Relaxed crystal structures

Cu2SiTe3 (Cc), relaxed in HSE06:
{"group": "Cc", "cell": {"a": 7.25, "b": 12.681, "c": 7.242, "beta": 108.57}, "sites": [["Cu", "4a", 0, 0.0863, 0], ["Cu", "4a", 0.0158, 0.2537, 0.5055], ["Si", "4a", 0.0264, 0.416, 0.022], ["Te", "4a", 0.3861, 0.0813, 0.1408], ["Te", "4a", 0.39, 0.2444, 0.6319], ["Te", "4a", 0.3893, 0.4154, 0.1243]]}

Cu2MgSiTe4 (I-4), relaxed in HSE06:
{"group": "I-4", "cell": {"a": 6.098, "c": 12.102}, "sites": [["Cu", "2a", 0, 0, 0], ["Cu", "2c", 0, 0.5, 0.25], ["Mg", "2d", 0, 0.5, 0.75], ["Si", "2b", 0, 0, 0.5], ["Te", "8g", 0.2447, 0.2699, 0.1186]]}
